Relaxed structures: TiN(001) on In2O3(11−20) (corundum structure)

The metal film is strained to fit the substrate, and the learned potential PET-MAD placed it. DFT then relaxed the substrate's upper half and the film's two nearest planes, with the rest of the film rigid.

The substrate's slab alone (36 In and 54 O atoms), relaxed in r2SCAN+rVV10:
90
Lattice="-7.5783 5.7646 0 -8.7699 -11.5291 0 0 0 26.7739" pbc="T T F"
O -11.429 -5.822 5.5
O -11.032 -0.058 5.5
O -3.057 -0.058 5.5
O -13.062 -3.127 5.596
O -5.086 -3.127 5.596
O -4.689 2.638 5.596
O -8.126 -7.645 5.654
O -7.729 -1.881 5.654
O -7.332 3.884 5.654
In -13.157 -6.949 6.22
In -12.759 -1.184 6.22
In -4.784 -1.184 6.22
In -7.486 -9.426 6.447
In -9.659 -6.61 6.415
In -7.089 -3.662 6.447
In -9.262 -0.846 6.415
In -1.286 -0.846 6.415
In -6.691 2.103 6.447
In -11.336 -3.998 6.477
In -3.36 -3.998 6.477
In -2.963 1.767 6.477
O -9.546 -10.201 6.888
O -9.149 -4.437 6.888
O -8.752 1.328 6.888
O -11.431 -7.819 7.247
O -11.034 -2.055 7.247
O -3.059 -2.055 7.247
O -14.225 -5.526 7.271
O -6.25 -5.526 7.271
O -5.853 0.238 7.271
O -6.567 -8.587 8.182
O -6.17 -2.822 8.182
O -5.773 2.942 8.182
O -11.483 -4.905 8.458
O -11.086 0.86 8.458
O -3.111 0.86 8.458
O -9.268 -6.637 8.562
O -8.871 -0.872 8.562
O -0.895 -0.872 8.562
In -9.822 -10.291 9.194
In -11.308 -7.002 9.194
In -7.32 -7.002 9.194
In -13.413 -4.527 9.194
In -9.425 -4.527 9.194
In -5.437 -4.527 9.194
In -10.911 -1.238 9.194
In -6.923 -1.238 9.194
In -2.935 -1.238 9.194
In -9.028 1.238 9.194
In -5.04 1.238 9.194
In -6.526 4.527 9.194
O -7.515 -4.847 9.842
O -7.056 0.839 9.847
O -13.235 -6.621 9.912
O -5.281 -6.601 9.945
O -15.431 -4.856 9.865
O -4.862 -0.903 9.951
O -9.618 2.908 10.126
O -10.613 -8.745 10.195
O -10.271 -2.97 10.265
O -10.003 -0.004 10.884
O -10.441 -6.08 11.033
O -5.373 -3.808 11.169
O -13.079 -3.621 11.172
O -2.13 -0.336 11.209
O -4.876 2.017 11.152
O -7.7 -7.127 11.41
O -7.238 -1.424 11.513
O -6.721 4.429 11.514
In -9.671 -7.964 11.918
In -13.323 -7.543 11.896
In -9.303 -1.862 11.87
In -4.901 -1.911 11.891
In -13.151 -1.68 11.937
In -14.969 -4.972 11.999
In -7.417 -4.9 11.963
In -11.307 -4.495 12.007
In -6.628 0.768 11.972
In -8.857 3.521 11.967
In -3.211 1.106 12.181
In -3.809 -4.933 12.278
O -9.179 -3.927 12.575
O -3.264 -2.945 12.745
O -11.196 -1.542 12.748
O -8.879 -9.65 12.76
O -11.629 -8.479 12.794
O -13.096 -5.667 12.785
O -7.996 1.905 12.848
O -4.89 -0.084 12.862
O -5.793 -5.655 13.005

The substrate's slab alone (36 In and 54 O atoms), relaxed in r2SCAN+rVV10:
90
Lattice="-7.5783 5.7646 0 -8.7699 -11.5291 0 0 0 26.7739" pbc="T T F"
O -11.429 -5.822 5.5
O -11.032 -0.058 5.5
O -3.057 -0.058 5.5
O -13.062 -3.127 5.596
O -5.086 -3.127 5.596
O -4.689 2.638 5.596
O -8.126 -7.645 5.654
O -7.729 -1.881 5.654
O -7.332 3.884 5.654
In -13.157 -6.949 6.22
In -12.759 -1.184 6.22
In -4.784 -1.184 6.22
In -7.486 -9.426 6.447
In -9.659 -6.61 6.415
In -7.089 -3.662 6.447
In -9.262 -0.846 6.415
In -1.286 -0.846 6.415
In -6.691 2.103 6.447
In -11.336 -3.998 6.477
In -3.36 -3.998 6.477
In -2.963 1.767 6.477
O -9.546 -10.201 6.888
O -9.149 -4.437 6.888
O -8.752 1.328 6.888
O -11.431 -7.819 7.247
O -11.034 -2.055 7.247
O -3.059 -2.055 7.247
O -14.225 -5.526 7.271
O -6.25 -5.526 7.271
O -5.853 0.238 7.271
O -6.567 -8.587 8.182
O -6.17 -2.822 8.182
O -5.773 2.942 8.182
O -11.483 -4.905 8.458
O -11.086 0.86 8.458
O -3.111 0.86 8.458
O -9.268 -6.637 8.562
O -8.871 -0.872 8.562
O -0.895 -0.872 8.562
In -9.822 -10.291 9.194
In -11.308 -7.002 9.194
In -7.32 -7.002 9.194
In -13.413 -4.527 9.194
In -9.425 -4.527 9.194
In -5.437 -4.527 9.194
In -10.911 -1.238 9.194
In -6.923 -1.238 9.194
In -2.935 -1.238 9.194
In -9.028 1.238 9.194
In -5.04 1.238 9.194
In -6.526 4.527 9.194
O -15.453 -4.893 9.828
O -7.477 -4.893 9.828
O -7.08 0.871 9.828
O -13.238 -6.624 9.93
O -5.262 -6.624 9.93
O -4.865 -0.859 9.93
O -10.576 -8.708 10.206
O -10.178 -2.943 10.206
O -9.781 2.821 10.206
O -10.494 -6.008 11.12
O -13.288 -3.713 11.144
O -5.312 -3.713 11.144
O -10.097 -0.243 11.12
O -2.122 -0.243 11.12
O -4.915 2.052 11.144
O -7.595 -7.096 11.499
O -7.197 -1.331 11.499
O -6.8 4.433 11.499
In -9.651 -7.873 11.939
In -13.381 -7.533 11.91
In -9.254 -2.108 11.939
In -12.983 -1.768 11.91
In -5.008 -1.768 11.91
In -8.857 3.656 11.939
In -15.06 -4.923 11.974
In -7.084 -4.923 11.974
In -6.687 0.841 11.974
In -11.56 -4.583 12.169
In -3.585 -4.583 12.169
In -3.188 1.181 12.169
O -9.015 -9.653 12.737
O -8.618 -3.889 12.737
O -8.22 1.876 12.737
O -11.655 -8.405 12.794
O -11.258 -2.64 12.794
O -3.282 -2.64 12.794
O -13.289 -5.71 12.889
O -5.313 -5.71 12.889
O -4.916 0.055 12.889

The strained film alone (60 N and 60 Ti atoms), relaxed in r2SCAN+rVV10:
120
Lattice="-7.5783 5.7646 0 -8.7699 -11.5291 0 0 0 26.7739" pbc="T T F"
N -7.471 -9.178 15.147
N -9.997 -7.256 15.147
N -5.717 -6.872 15.147
N -12.523 -5.335 15.147
N -8.243 -4.95 15.147
N -3.963 -4.566 15.147
N -10.769 -3.029 15.147
N -6.489 -2.644 15.147
N -2.209 -2.26 15.147
N -9.015 -0.723 15.147
N -4.735 -0.339 15.147
N -0.455 0.046 15.147
N -7.261 1.583 15.147
N -2.981 1.967 15.147
N -5.507 3.889 15.147
Ti -9.611 -9.37 15.291
Ti -12.137 -7.448 15.291
Ti -7.857 -7.064 15.291
Ti -14.663 -5.527 15.291
Ti -10.383 -5.143 15.291
Ti -6.103 -4.758 15.291
Ti -12.909 -3.221 15.291
Ti -8.629 -2.837 15.291
Ti -4.349 -2.452 15.291
Ti -11.155 -0.915 15.291
Ti -6.875 -0.531 15.291
Ti -2.595 -0.147 15.291
Ti -9.401 1.391 15.291
Ti -5.121 1.775 15.291
Ti -7.647 3.696 15.291
N -9.611 -9.37 17.26
Ti -7.471 -9.178 17.288
N -12.137 -7.448 17.26
Ti -9.997 -7.256 17.288
N -7.857 -7.064 17.26
Ti -5.717 -6.872 17.288
N -14.663 -5.527 17.26
Ti -12.523 -5.335 17.288
N -10.383 -5.143 17.26
Ti -8.243 -4.95 17.288
N -6.103 -4.758 17.26
Ti -3.963 -4.566 17.288
N -12.909 -3.221 17.26
Ti -10.769 -3.029 17.288
N -8.629 -2.837 17.26
Ti -6.489 -2.645 17.288
N -4.349 -2.453 17.26
Ti -2.209 -2.26 17.288
N -11.155 -0.915 17.26
Ti -9.015 -0.723 17.288
N -6.875 -0.531 17.26
Ti -4.735 -0.339 17.288
N -2.595 -0.147 17.26
Ti -0.455 0.045 17.288
N -9.401 1.39 17.26
Ti -7.261 1.583 17.288
N -5.121 1.775 17.26
Ti -2.981 1.967 17.288
N -7.647 3.696 17.26
Ti -5.507 3.889 17.288
Ti -9.611 -9.37 19.373
N -7.471 -9.178 19.373
Ti -12.137 -7.448 19.373
N -9.997 -7.256 19.373
Ti -7.857 -7.064 19.373
N -5.717 -6.872 19.373
Ti -14.664 -5.527 19.373
N -12.524 -5.335 19.373
Ti -10.383 -5.143 19.373
N -8.243 -4.95 19.373
Ti -6.103 -4.758 19.373
N -3.963 -4.566 19.373
Ti -12.91 -3.221 19.373
N -10.77 -3.029 19.373
Ti -8.63 -2.837 19.373
N -6.49 -2.644 19.373
Ti -4.35 -2.452 19.373
N -2.209 -2.26 19.373
Ti -11.156 -0.915 19.373
N -9.016 -0.723 19.373
Ti -6.876 -0.531 19.373
N -4.736 -0.339 19.373
Ti -2.595 -0.147 19.373
N -0.456 0.046 19.373
Ti -9.402 1.391 19.373
N -7.262 1.583 19.373
Ti -5.122 1.775 19.373
N -2.982 1.967 19.373
Ti -7.648 3.696 19.373
N -5.508 3.889 19.373
N -9.611 -9.37 21.486
Ti -7.471 -9.178 21.486
N -12.137 -7.448 21.486
Ti -9.997 -7.256 21.486
N -7.857 -7.064 21.486
Ti -5.717 -6.872 21.486
N -14.664 -5.527 21.486
Ti -12.524 -5.335 21.486
N -10.383 -5.143 21.486
Ti -8.243 -4.95 21.486
N -6.103 -4.758 21.486
Ti -3.963 -4.566 21.486
N -12.91 -3.221 21.486
Ti -10.77 -3.029 21.486
N -8.63 -2.837 21.486
Ti -6.49 -2.644 21.486
N -4.35 -2.452 21.486
Ti -2.209 -2.26 21.486
N -11.156 -0.915 21.486
Ti -9.016 -0.723 21.486
N -6.876 -0.531 21.486
Ti -4.736 -0.339 21.486
N -2.595 -0.147 21.486
Ti -0.456 0.046 21.486
N -9.402 1.391 21.486
Ti -7.262 1.583 21.486
N -5.122 1.775 21.486
Ti -2.982 1.967 21.486
N -7.648 3.696 21.486
Ti -5.508 3.889 21.486
